Monoclinic NaFeHfTe4 from first principles

This crystal was derived from NaCrHfTe4 (Cm; itself a constructed crystal) by replacing Cr by Fe. Under r2SCAN, the cell relaxed in another spin state than its last run found. The relaxed state has a net moment of 1.2 μB per cell, against 3.1, and lies 0.093 eV per cell higher. The last r2SCAN run on this cell left a force of 0.69 eV/Å and a stress of 2.4 GPa, so it isn't at rest in the electronic state that this run found. That state may be a false one, with values that are far off. Relaxed with r2SCAN (VASP) in place of r2SCAN (our DFT code), this cell has proportions that differ by 4%, so its geometry is uncertain.

Method
Structure relaxed by r2SCAN in our DFT code. Also run on that structure: the hybrid HSE06 (our DFT code).

Computing times, on virtual CPUs of a shared AMD EPYC server
Method | k-points | One run
r2SCAN (our DFT code) | 9×5×9 | 5.9 min on 6 CPUs
r2SCAN (VASP) | 9×5×9 | not given
HISS (our DFT code) | 5×3×5 | 7.6 min on 4 CPUs
HSE06 (our DFT code) | 9×5×9 | 12 min on 16 CPUs
One run is the wall time to compute the 7-atom cell from scratch, at fixed geometry with those k-points, plus any analysis of its bands, orbitals and charges, which differs between methods.

r2SCAN tends to overstate a metal's moments. HSE06 tends to make a metal's bands too wide and its moments too large, so a GGA is often nearer to measurement. The density of states is a broadened average over interpolated bands, and can be 20% or more from the value at the Fermi level itself. Bulk NaFeHfTe4 was computed with parallel spins. At its relaxed geometry under PBEsol, the lower of two antiparallel starts ends within 15 meV per magnetic atom, so the true order is left open. That test may not hold for r2SCAN, which finds much larger moments.

Structure
The crystal is monoclinic (Cm). Its primitive cell in POSCAR format:
NaFeHfTe4
1.0
0 3.9333 0
-1.6173 0 6.4436
8.1416 -1.9666 -0.8249
Na Fe Te Hf
1 1 4 1
Direct
0.9958 0.8907 0.9916
0.2519 0.188 0.5038
0.1255 0.3724 0.2509
0.3441 0.9133 0.6882
0.658 0.9284 0.316
0.864 0.3927 0.7281
0.7438 0.6011 0.4876

Properties
Property | r2SCAN | HSE06
Formation energy (eV/atom) | −0.607 | n/a
Spin moment per atom (μB) | 0.44 | 0.15
Volume per atom (Å³) | 28.73 | n/a
Density of states at E_F (states/eV per atom) | 0.33 | 0.17

It has no band gap in r2SCAN, and the states at the Fermi level are mainly Te p and Fe d. It has none in HSE06 either. In VASP, r2SCAN converged to another spin state. Local-orbital LDA in the program SIESTA disagrees on the density of states at E_F, giving 0.90 states/eV per atom. PBEsol in our DFT code disagrees on the volume per atom, giving 26.62 Å³. OFR2 in the program VASP has no result, as it failed a test of convergence. PBEsol+DMFT in the program w2dynamics has no result, as it moved more charge than its fixed density allows.

Stability
At 0 K, the machine-learned potential SevenNet-0 finds no imaginary vibration in a supercell of 28 atoms.